Relaxed structures: Fe(110) on Y2SiO5(−111) (X2 oxyorthosilicate structure)

The metal film is strained to fit the substrate, and the learned potential PET-MAD placed it. DFT then relaxed the substrate's upper half and the film's two nearest planes, with the rest of the film rigid.

The substrate's slab alone (40 O, 8 Si and 16 Y atoms), relaxed in r2SCAN+rVV10:
64
Lattice="0.0849 7.9403 0 -9.5375 0 0 0 0 29.0266" pbc="T T F"
O -7.999 5.93 5.5
O -3.49 0.671 5.676
Y -0.515 5.414 5.823
Y -7.879 0.114 6.346
O -2.186 4.026 6.318
O -5.55 6.91 6.27
Si -4.835 0.364 6.511
O -6.074 1.439 6.547
O -0.557 7.296 6.732
O -9.173 1.95 7.126
Y -6.557 5.156 7.059
Y -1.949 1.122 7.151
O -4.619 4.204 7.642
O -9.205 4.611 7.642
Si -2.986 4.218 7.715
O -4.214 0.438 8.06
Si -8.74 3.123 8.179
O -7.638 6.921 8.176
O -7.147 3.366 8.405
O -2.463 5.534 8.537
O -2.709 2.829 8.592
Y -5.153 2.339 9.008
Y -0.366 6.321 9.042
O -1.608 0.215 9.237
O -9.395 2.911 9.652
Si -7.025 7.272 9.664
O -6.86 0.904 9.85
Y -3.55 7.168 9.814
O -5.685 6.387 9.869
Y -1.734 2.018 10.497
O -8.217 6.623 10.564
O -3.86 1.212 10.728
O -5.663 3.31 10.955
O -1.204 5.733 11.054
Y -7.746 2.47 11.176
O -3.724 6.05 11.825
O -2.669 3.578 11.857
Y -5.872 5.274 11.891
O -0.096 1.584 12.039
Si -2.392 5.146 12.003
O -7.893 4.273 12.459
Y -9.06 6.092 12.638
Y -4.352 2.152 12.701
O -6.778 1.659 13.092
O -6.968 6.894 13.172
O -2.35 1.119 13.27
Si -0.756 1.363 13.505
O -1.756 5.51 13.479
O -5.298 4.053 13.631
Si -6.519 0.275 13.98
O -0.213 7.811 14.038
O -4.886 0.275 14.058
Y -7.553 3.36 14.539
O -0.333 2.531 14.566
Y -2.853 7.269 14.61
O -8.865 5.122 14.959
O -3.432 3.04 15.121
Si -4.666 4.121 15.174
Y -1.621 4.372 15.322
O -7.326 0.487 15.371
O -3.85 5.508 15.404
Y -8.901 7.012 15.854
O -6.007 3.819 16.016
O -1.418 6.498 16.172

The strained film alone (56 Fe atoms), relaxed in r2SCAN+rVV10:
56
Lattice="0.0849 7.9403 0 -9.5375 0 0 0 0 29.0266" pbc="T T F"
Fe -8.88 0.236 18.406
Fe -4.112 0.236 18.406
Fe -6.824 1.371 18.406
Fe -2.056 1.371 18.406
Fe -4.769 2.505 18.406
Fe 0 2.505 18.406
Fe -7.482 3.639 18.406
Fe -2.713 3.639 18.406
Fe -5.426 4.773 18.406
Fe -0.657 4.774 18.406
Fe -8.139 5.908 18.406
Fe -3.37 5.908 18.406
Fe -6.083 7.042 18.406
Fe -1.314 7.042 18.406
Fe -5.471 0.798 20.428
Fe -0.702 0.798 20.428
Fe -8.184 1.932 20.428
Fe -3.415 1.932 20.428
Fe -6.128 3.066 20.428
Fe -1.359 3.066 20.428
Fe -8.841 4.201 20.428
Fe -4.072 4.201 20.428
Fe -6.785 5.335 20.428
Fe -2.016 5.335 20.428
Fe -4.729 6.469 20.428
Fe 0.04 6.469 20.428
Fe -7.442 7.604 20.428
Fe -2.673 7.604 20.428
Fe -8.88 0.239 22.482
Fe -4.111 0.239 22.482
Fe -6.824 1.374 22.482
Fe -2.055 1.374 22.482
Fe -4.768 2.508 22.482
Fe 0.001 2.508 22.482
Fe -7.481 3.642 22.482
Fe -2.712 3.642 22.482
Fe -5.425 4.777 22.482
Fe -0.656 4.777 22.482
Fe -8.138 5.911 22.482
Fe -3.369 5.911 22.482
Fe -6.082 7.045 22.482
Fe -1.313 7.045 22.482
Fe -5.468 0.806 24.5
Fe -0.699 0.806 24.5
Fe -8.18 1.941 24.5
Fe -3.412 1.941 24.5
Fe -6.125 3.075 24.5
Fe -1.356 3.075 24.5
Fe -8.837 4.209 24.5
Fe -4.069 4.209 24.5
Fe -6.782 5.344 24.5
Fe -2.013 5.344 24.5
Fe -4.726 6.478 24.5
Fe 0.043 6.478 24.5
Fe -7.439 7.612 24.5
Fe -2.67 7.612 24.5
